Relaxed point defects in MgZn5O6 (Cm)

Each is one defect in a periodic cell, named by the atoms that it adds and removes. Nearby atoms may have rearranged, and its site needn't be the most stable one. Unless it was free, the lattice is the bulk crystal's, which may come from another functional.

Mg in place of one O atom (Mg7O35Zn30, charge +2), relaxed in r2SCAN:
72
Lattice="0 -9.6579 0 -8.3641 -4.829 0 3.7172 0 -10.5143" pbc="T T T"
Zn -4.649 -11.271 -10.28
O -1.842 -9.604 -8.588
O -4.608 -7.991 -8.584
O 0.854 -8.046 -8.582
O -1.857 -6.425 -8.56
O -4.616 -4.896 -8.597
O 0.888 -4.824 -8.59
O -1.82 -3.264 -8.579
O 0.941 -1.601 -8.526
Zn 2.674 -8.243 -8.173
Zn -2.567 -11.267 -8.102
Zn 2.695 -4.637 -8.101
Zn -0.015 -9.664 -7.879
Zn -2.765 -8.013 -7.882
Zn -5.574 -6.448 -7.85
Zn -0.023 -6.429 -7.885
Zn -2.781 -4.841 -7.889
Zn 0.019 -3.207 -7.878
Mg -4.684 -11.322 -6.761
O -5.551 -12.839 -5.978
O -2.905 -11.242 -5.994
O -5.497 -9.744 -5.986
O -0.005 -9.663 -5.921
O -2.763 -8.023 -5.922
O -5.585 -6.438 -5.892
O -0.018 -6.419 -5.919
O -2.761 -4.844 -5.927
O -0.011 -3.235 -5.916
Zn -0.943 -11.271 -5.279
Mg 1.852 -9.641 -5.274
Zn 1.854 -3.239 -5.267
Zn -0.914 -8.05 -5.235
Zn -3.717 -6.438 -5.247
Mg -0.931 -4.829 -5.242
Mg -3.642 -9.531 -5.148
Zn 1.696 -6.442 -5.091
Zn -3.632 -3.366 -5.108
O -6.513 -8.086 -3.311
O -0.914 -8.044 -3.272
O -3.695 -6.431 -3.284
O -6.511 -4.8 -3.322
O -0.936 -4.829 -3.292
O -0.956 -1.61 -3.325
O -6.497 -11.264 -3.206
O -3.704 -9.643 -3.244
O -3.717 -3.208 -3.222
Zn 0.929 -1.612 -2.695
Zn -4.626 -11.244 -2.565
Zn -1.839 -9.657 -2.59
Zn -4.66 -8.02 -2.622
Zn -1.831 -6.442 -2.574
Zn -4.677 -4.853 -2.619
Zn 0.884 -4.83 -2.553
Zn -1.828 -3.218 -2.588
Zn -7.441 -12.885 -2.549
O -4.664 -8.042 -0.669
O -7.427 -6.438 -0.728
O -4.649 -4.838 -0.67
O -7.465 -12.857 -0.582
O -4.649 -11.241 -0.607
O -7.451 -9.698 -0.587
O -1.832 -9.657 -0.629
O -1.816 -6.427 -0.595
O -1.869 -3.231 -0.628
Zn -5.572 -12.886 -0.07
Zn -2.805 -8.042 -0.076
Mg -8.336 -4.863 -0.052
Zn 0.011 -3.202 -0.075
Zn -2.78 -11.261 -0.001
Mg -5.58 -9.627 -0.038
Zn -5.59 -6.437 -0.015
Mg -2.812 -4.838 -0.044

Mg in place of one O atom (Mg7O35Zn30, charge +4), loosely relaxed in r2SCAN:
72
Lattice="0 -9.6579 0 -8.3641 -4.829 0 3.7172 0 -10.5143" pbc="T T T"
Mg -4.631 -14.451 -10.499
Mg -1.894 -9.68 -10.503
Zn -1.831 -6.483 -10.473
Mg 2.902 -4.974 -9.72
O -4.695 -8.263 -8.61
O 1.133 -4.879 -8.614
O -1.882 -9.705 -8.549
O 0.975 -8.042 -8.539
O -1.821 -6.489 -8.508
O -4.583 -4.856 -8.549
O -1.821 -3.28 -8.544
O 0.961 -1.628 -8.539
Zn -5.527 -6.474 -7.953
Zn -0.007 -9.663 -7.893
Zn -2.775 -8.089 -7.853
Zn 0.026 -3.214 -7.88
Zn 0.028 -6.467 -7.827
Zn -2.739 -4.894 -7.819
Zn -2.37 -11.323 -7.688
Zn 2.659 -8.384 -7.743
Zn 2.455 -4.284 -7.306
O -5.552 -6.529 -5.989
O -5.557 -12.917 -5.886
O -2.776 -11.299 -5.855
O 0.012 -9.694 -5.931
O -2.786 -8.108 -5.906
O 0.031 -6.445 -5.879
O -2.758 -4.857 -5.873
O 0.056 -3.269 -5.913
O -5.568 -9.673 -5.61
Zn -0.918 -8.078 -5.266
Zn -3.694 -6.481 -5.273
Mg 1.874 -0.093 -5.334
Zn -6.513 -11.348 -5.156
Mg -3.662 -9.689 -5.161
Mg -0.911 -4.851 -5.232
Zn -3.691 -3.27 -5.198
Zn -0.878 -1.636 -5.191
Zn -6.525 -7.967 -5.041
O -6.464 -4.926 -3.424
O -3.739 -6.48 -3.286
O -6.522 -11.294 -3.171
O -3.68 -9.694 -3.222
O -0.911 -8.051 -3.243
O -0.915 -4.852 -3.247
O -3.709 -3.244 -3.231
O -0.914 -1.651 -3.232
O -6.483 -8.047 -3.124
Zn -7.356 -13.035 -2.799
Zn -1.914 -6.449 -2.745
Zn -4.673 -4.864 -2.679
Zn 0.939 -4.811 -2.663
Zn -4.622 -11.286 -2.574
Zn -1.844 -9.687 -2.573
Zn -4.587 -8.101 -2.56
Zn -7.417 -6.402 -2.623
Zn -1.864 -3.247 -2.587
Zn 0.05 -6.625 -0.951
O -7.368 -13.001 -0.77
O -7.363 -6.305 -0.664
O -4.793 -4.849 -0.718
O -4.653 -11.265 -0.603
O -1.819 -9.665 -0.604
O -4.633 -8.089 -0.591
O -7.579 -9.692 -0.488
O -1.79 -6.317 -0.486
O -1.831 -3.334 -0.547
Zn 0.045 -2.961 -0.218
Mg -3.049 -4.805 -0.097
Zn -5.584 -12.864 -0.013
Zn -2.792 -11.262 -0.005
Zn -2.77 -8.066 -0.003

Mg in place of one O atom (Mg7O35Zn30, charge +3, atomic moments summing to 0.5 μB), loosely relaxed in r2SCAN:
72
Lattice="0 -9.6579 0 -8.3641 -4.829 0 3.7172 0 -10.5143" pbc="T T T"
Mg -1.899 -9.679 -10.489
Zn 0.957 -8.042 -10.5
Zn -1.836 -6.489 -10.473
Mg -4.63 -4.845 -10.493
Mg 3.134 -5.356 -9.433
O -4.703 -8.296 -8.574
O 1.151 -4.88 -8.61
O -1.885 -9.72 -8.536
O 1.011 -8.049 -8.526
O -1.824 -6.496 -8.501
O -4.603 -4.844 -8.54
O -1.847 -3.279 -8.546
O 0.953 -1.623 -8.548
Zn -0.007 -9.648 -7.891
Zn 0.045 -6.468 -7.856
Zn -5.543 -6.444 -7.949
Zn -0.023 -3.176 -7.888
Zn -5.523 -12.928 -7.834
Zn -2.683 -11.337 -7.811
Zn -2.777 -8.099 -7.849
Zn -2.758 -4.899 -7.828
Zn 2.4 -4.249 -7.276
O -5.557 -6.521 -5.984
O -5.559 -12.885 -5.899
O -2.78 -11.289 -5.893
O 0.02 -9.663 -5.929
O -2.793 -8.106 -5.9
O 0.022 -6.427 -5.898
O -2.763 -4.852 -5.875
O 0.059 -3.256 -5.921
O -5.588 -9.629 -5.576
Mg 1.891 -0.057 -5.367
Zn -0.926 -8.056 -5.274
Zn -3.696 -6.476 -5.274
Zn -0.896 -1.609 -5.256
Zn -6.517 -11.325 -5.175
Mg -3.673 -9.694 -5.173
Mg -0.914 -4.836 -5.244
Zn -3.699 -3.251 -5.222
Zn -6.545 -7.926 -5.005
O -6.444 -4.96 -3.431
O -0.907 -8.029 -3.254
O -3.724 -6.488 -3.286
O -0.929 -4.821 -3.264
O -3.736 -3.246 -3.255
O -0.9 -1.617 -3.284
O -6.545 -11.293 -3.175
O -3.684 -9.704 -3.228
O -6.493 -8.047 -3.093
Zn -7.35 -13.06 -2.839
Zn -1.902 -6.424 -2.714
Zn -4.639 -11.295 -2.578
Zn -1.836 -9.67 -2.598
Zn -4.587 -8.104 -2.558
Zn -7.434 -6.406 -2.566
Zn -4.656 -4.876 -2.641
Zn 0.914 -4.809 -2.641
Zn -1.878 -3.193 -2.633
Zn 0.112 -6.697 -0.959
O -7.324 -13.095 -0.813
O -4.691 -4.884 -0.675
O -4.682 -11.264 -0.609
O -1.814 -9.632 -0.631
O -4.625 -8.1 -0.59
O -7.409 -6.425 -0.605
O -1.901 -3.212 -0.643
O -7.578 -9.754 -0.468
O -1.732 -6.332 -0.506
Mg -2.908 -4.771 -0.078
Zn -0.056 -3.087 -0.102
Zn -2.813 -11.207 -0.016
Zn -5.548 -3.249 -0.011

Zn in place of one O atom (Mg6O35Zn31, charge +2), loosely relaxed in r2SCAN:
72
Lattice="0 -9.6579 0 -8.3641 -4.829 0 3.7172 0 -10.5143" pbc="T T T"
O -1.849 -9.62 -8.571
O -4.616 -8.007 -8.572
O 0.869 -8.046 -8.587
O -1.861 -6.432 -8.555
O -4.624 -4.88 -8.586
O 0.893 -4.826 -8.584
O -1.828 -3.259 -8.558
O 0.931 -1.602 -8.533
Zn 2.665 -8.253 -8.052
Zn -2.548 -11.271 -7.985
Zn 2.676 -4.624 -8.003
Zn -0.014 -9.66 -7.88
Zn -2.769 -8.022 -7.869
Zn -0.021 -6.434 -7.884
Zn -2.787 -4.845 -7.877
Zn 0.018 -3.209 -7.877
Zn 2.782 -1.617 -7.875
Zn -4.669 -11.306 -6.969
O -5.549 -12.832 -5.923
O -2.882 -11.244 -5.918
O -5.51 -9.73 -5.925
O 0.007 -9.658 -5.919
O -2.776 -8.039 -5.909
O -5.594 -6.431 -5.915
O -0.015 -6.421 -5.916
O -2.77 -4.836 -5.916
O -0.013 -3.236 -5.915
Mg 1.857 -9.646 -5.261
Zn -3.727 -6.439 -5.267
Zn 1.842 -3.213 -5.262
Zn -0.915 -1.609 -5.259
Zn -0.922 -8.047 -5.243
Mg -0.935 -4.832 -5.243
Mg -3.662 -9.563 -5.142
Zn 1.733 -6.435 -5.116
Zn -3.65 -3.325 -5.119
O -6.504 -8.067 -3.311
O -0.916 -8.046 -3.271
O -3.717 -6.432 -3.301
O -6.504 -4.82 -3.316
O -0.928 -4.828 -3.287
O -0.944 -1.609 -3.307
O -6.505 -11.268 -3.203
O -3.706 -9.646 -3.231
O -3.712 -3.212 -3.213
Zn 0.932 -1.614 -2.669
Zn -7.429 -12.907 -2.587
Zn -4.629 -11.252 -2.564
Zn -1.843 -9.66 -2.588
Zn -4.653 -8.025 -2.619
Zn -1.866 -6.44 -2.637
Zn -4.667 -4.847 -2.615
Zn 0.909 -4.808 -2.595
Zn -1.83 -3.217 -2.588
O -4.663 -8.045 -0.664
O -7.43 -6.435 -0.705
O -4.646 -4.842 -0.661
O -7.44 -12.893 -0.601
O -4.657 -11.248 -0.602
O -7.429 -9.664 -0.61
O -1.833 -9.659 -0.626
O -1.85 -6.42 -0.637
O -1.865 -3.232 -0.626
Zn -2.805 -8.051 -0.072
Zn 0.004 -6.445 -0.126
Zn 0.004 -3.19 -0.051
Zn -2.786 -11.264 -0.005
Mg -5.568 -9.632 -0.016
Zn -5.59 -6.44 -0.013
Mg -8.346 -4.865 -0.032
Mg -2.812 -4.829 -0.032
Zn -5.552 -3.235 -0.034

Zn in place of one O atom (Mg6O35Zn31, charge +4), relaxed in r2SCAN:
72
Lattice="0 -9.6579 0 -8.3641 -4.829 0 3.7172 0 -10.5143" pbc="T T T"
O -1.867 -9.608 -8.568
O -4.594 -8.043 -8.582
O 0.887 -8.009 -8.591
O -1.851 -6.43 -8.565
O -4.585 -4.871 -8.595
O 0.902 -4.836 -8.58
O -1.862 -3.248 -8.575
O 0.941 -1.591 -8.52
Zn -0.015 -9.639 -7.894
Zn 2.527 -8.521 -7.936
Zn -2.757 -7.995 -7.869
Zn -5.551 -6.461 -7.903
Zn -0.036 -6.429 -7.887
Zn -2.754 -4.861 -7.885
Zn 2.544 -4.394 -7.85
Zn -0.001 -3.206 -7.914
Zn -2.278 -11.259 -7.841
Zn -4.681 -11.346 -6.72
O -5.567 -12.867 -5.992
O -2.904 -11.251 -5.965
O -5.503 -9.76 -5.973
O 0.001 -9.666 -5.935
O -2.779 -8.032 -5.923
O -5.585 -6.437 -5.948
O -0.031 -6.425 -5.933
O -2.771 -4.842 -5.935
O -0.011 -3.234 -5.944
Zn -3.728 -6.443 -5.265
Mg -0.939 -4.83 -5.255
Zn -0.936 -8.056 -5.249
Zn 1.818 -3.148 -5.239
Zn -0.841 -1.615 -5.201
Mg 1.84 -0.036 -5.246
Mg -3.64 -9.523 -5.113
Zn 1.639 -6.444 -5.063
Zn -3.609 -3.406 -5.049
O -6.485 -8.054 -3.326
O -0.911 -8.048 -3.288
O -3.731 -6.422 -3.313
O -6.495 -4.84 -3.323
O -0.926 -4.814 -3.305
O -0.947 -1.609 -3.29
O -6.499 -11.263 -3.203
O -3.703 -9.641 -3.223
O -3.727 -3.208 -3.195
Zn -1.878 -6.436 -2.693
Zn -7.419 -12.93 -2.633
Zn -4.628 -11.237 -2.555
Zn -1.842 -9.647 -2.566
Zn -4.641 -8.015 -2.597
Zn -7.428 -6.448 -2.631
Zn -4.673 -4.857 -2.577
Zn 0.915 -4.776 -2.628
Zn -1.834 -3.222 -2.564
O -4.668 -8.046 -0.652
O -7.431 -6.438 -0.686
O -1.879 -6.421 -0.682
O -7.432 -12.896 -0.643
O -4.652 -11.237 -0.6
O -7.428 -9.653 -0.645
O -1.83 -9.647 -0.61
O -4.649 -4.834 -0.636
O -1.869 -3.226 -0.611
Zn -0.009 -6.444 -0.445
Zn -5.556 -12.875 -0.07
Zn -2.812 -8.045 -0.089
Zn 0 -3.198 -0.07
Zn -2.784 -11.252 -0.012
Mg -5.581 -9.634 -0.023
Zn -5.586 -6.439 -0.019
Mg -8.339 -4.853 -0.05
Mg -2.806 -4.83 -0.042

Zn in place of one O atom (Mg6O35Zn31, charge +3, atomic moments summing to 0.7 μB), relaxed in r2SCAN:
72
Lattice="0 -9.6579 0 -8.3641 -4.829 0 3.7172 0 -10.5143" pbc="T T T"
O -1.859 -9.611 -8.571
O -4.605 -8.019 -8.578
O 0.875 -8.029 -8.586
O -1.858 -6.435 -8.555
O -4.6 -4.875 -8.587
O 0.896 -4.83 -8.572
O -1.841 -3.259 -8.566
O 0.935 -1.597 -8.527
Zn 2.59 -8.399 -7.969
Zn -2.388 -11.266 -7.895
Zn -0.016 -9.651 -7.889
Zn -2.767 -8.01 -7.861
Zn -5.567 -6.449 -7.887
Zn -0.032 -6.432 -7.879
Zn -2.767 -4.857 -7.87
Zn 2.602 -4.487 -7.898
Zn 0.01 -3.206 -7.885
Zn -4.67 -11.315 -6.919
O -5.548 -12.836 -5.955
O -2.891 -11.248 -5.944
O -5.503 -9.744 -5.945
O 0.005 -9.659 -5.929
O -2.779 -8.041 -5.908
O -5.587 -6.432 -5.931
O -0.017 -6.424 -5.918
O -2.772 -4.836 -5.917
O -0.009 -3.238 -5.921
Zn -3.726 -6.442 -5.263
Mg 1.852 -0.008 -5.257
Zn -0.928 -8.05 -5.24
Mg -0.937 -4.834 -5.242
Zn 1.838 -3.182 -5.249
Zn -0.878 -1.61 -5.231
Mg -3.655 -9.557 -5.128
Zn 1.712 -6.439 -5.108
Zn -3.638 -3.345 -5.098
O -6.495 -8.059 -3.318
O -0.918 -8.046 -3.272
O -3.726 -6.43 -3.304
O -6.498 -4.833 -3.324
O -0.932 -4.827 -3.288
O -0.947 -1.61 -3.299
O -6.501 -11.264 -3.214
O -3.704 -9.645 -3.225
O -3.719 -3.211 -3.211
Zn -1.881 -6.439 -2.652
Zn -7.42 -12.918 -2.63
Zn -4.63 -11.247 -2.563
Zn -1.844 -9.656 -2.572
Zn -4.648 -8.023 -2.606
Zn -4.669 -4.851 -2.599
Zn 0.913 -4.794 -2.626
Zn -1.835 -3.221 -2.573
Zn 0.933 -1.616 -2.649
O -4.669 -8.047 -0.656
O -7.431 -6.436 -0.695
O -7.434 -12.897 -0.635
O -4.657 -11.244 -0.604
O -7.429 -9.656 -0.637
O -1.831 -9.655 -0.613
O -1.877 -6.422 -0.648
O -4.649 -4.839 -0.65
O -1.869 -3.231 -0.614
Zn -0.008 -6.445 -0.348
Zn -2.815 -8.055 -0.077
Zn -5.554 -3.228 -0.052
Zn 0.001 -3.193 -0.062
Zn -2.788 -11.26 -0.008
Mg -5.577 -9.635 -0.02
Zn -5.59 -6.44 -0.012
Mg -8.341 -4.857 -0.038
Mg -2.814 -4.828 -0.027
